Relaxed surfaces of HfZr3Pd2 (P4mm)

Miller indices refer to the conventional cell with roughly a = 3.3 Å, c = 10.8 Å. A slab's termination, or an adsorbate's site, needn't be the most stable one. Unless it was free, the lattice is the bulk crystal's, which may come from another functional.

A (001) slab (2 Hf, 4 Pd and 6 Zr atoms), relaxed in r2SCAN with the first 7 atoms held:
12
Lattice="4.6948 0 0 0 4.6948 0 0 0 25.7907" pbc="T T F"
Pd 0 0 6.573
Zr 2.347 0 7.966
Zr 0 2.347 7.966
Hf 0 0 9.963
Hf 2.347 2.347 9.963
Pd 2.347 0 11.597
Pd 0 2.347 11.597
Zr 0 0 13.349
Zr 2.347 2.347 13.34
Zr 2.347 0 15.374
Zr 0 2.347 15.374
Pd 2.347 2.347 16.753

A (001) slab with H added as an adsorbate (1 H, 4 Hf, 8 Pd and 12 Zr atoms), relaxed in r2SCAN with the first 14 atoms held:
25
Lattice="4.6948 4.6948 0 -4.6948 4.6948 0 0 0 25.7907" pbc="T T F"
Pd 0 0 6.573
Pd 0 4.695 6.573
Zr 0 2.347 7.966
Zr -2.347 4.695 7.966
Zr 2.347 4.695 7.966
Zr 0 7.042 7.966
Hf 0 0 9.963
Hf -2.347 2.347 9.963
Hf 2.347 2.347 9.963
Hf 0 4.695 9.963
Pd 0 2.347 11.597
Pd -2.347 4.695 11.597
Pd 2.347 4.695 11.597
Pd 0 7.042 11.597
Zr 0 0 13.395
Zr -2.347 2.347 13.36
Zr 2.347 2.347 13.36
Zr 0 4.695 13.374
H 0 0 15.444
Zr 0 2.363 15.41
Zr -2.332 4.695 15.41
Zr 2.332 4.695 15.41
Zr 0 7.027 15.41
Pd -2.347 2.347 16.803
Pd 2.347 2.347 16.803

A (001) slab with H added as an adsorbate (1 H, 4 Hf, 8 Pd and 12 Zr atoms), relaxed in r2SCAN with the first 14 atoms held:
25
Lattice="4.6948 4.6948 0 -4.6948 4.6948 0 0 0 25.7907" pbc="T T F"
Pd -2.347 2.347 6.556
Pd 2.347 2.347 6.556
Zr 0 2.347 7.934
Zr -2.347 4.695 7.934
Zr 2.347 4.695 7.934
Zr 0 7.042 7.934
Zr 0 0 9.962
Zr -2.347 2.347 9.962
Zr 2.347 2.347 9.962
Zr 0 4.695 9.962
Pd 0 2.347 11.693
Pd -2.347 4.695 11.693
Pd 2.347 4.695 11.693
Pd 0 7.042 11.693
Hf 0 0 13.324
Hf 2.347 2.347 13.338
Hf 0 4.695 13.324
Hf -2.347 2.347 13.358
Zr 0.015 2.347 15.342
Zr -2.347 4.71 15.342
Zr 2.347 4.68 15.342
Zr -0.015 7.042 15.342
H -2.347 2.347 15.39
Pd 0 0 16.753
Pd 0 4.695 16.753

A (001) slab with H added as an adsorbate (1 H, 4 Hf, 8 Pd and 12 Zr atoms), relaxed in r2SCAN with the first 14 atoms held:
25
Lattice="4.6948 4.6948 0 -4.6948 4.6948 0 0 0 25.7907" pbc="T T F"
Pd 0 0 6.573
Pd 0 4.695 6.573
Zr 0 2.347 7.966
Zr -2.347 4.695 7.966
Zr 2.347 4.695 7.966
Zr 0 7.042 7.966
Hf 0 0 9.963
Hf -2.347 2.347 9.963
Hf 2.347 2.347 9.963
Hf 0 4.695 9.963
Pd 0 2.347 11.597
Pd -2.347 4.695 11.597
Pd 2.347 4.695 11.597
Pd 0 7.042 11.597
Zr -2.348 2.347 13.34
Zr 0 0 13.353
Zr 2.347 2.347 13.359
Zr 0 4.695 13.353
Zr 0.002 2.347 15.379
Zr -2.348 4.697 15.378
Zr 2.347 4.693 15.378
Zr -0.002 7.042 15.377
Pd 2.345 2.347 16.698
Pd -2.348 2.347 16.793
H 2.339 2.347 18.311
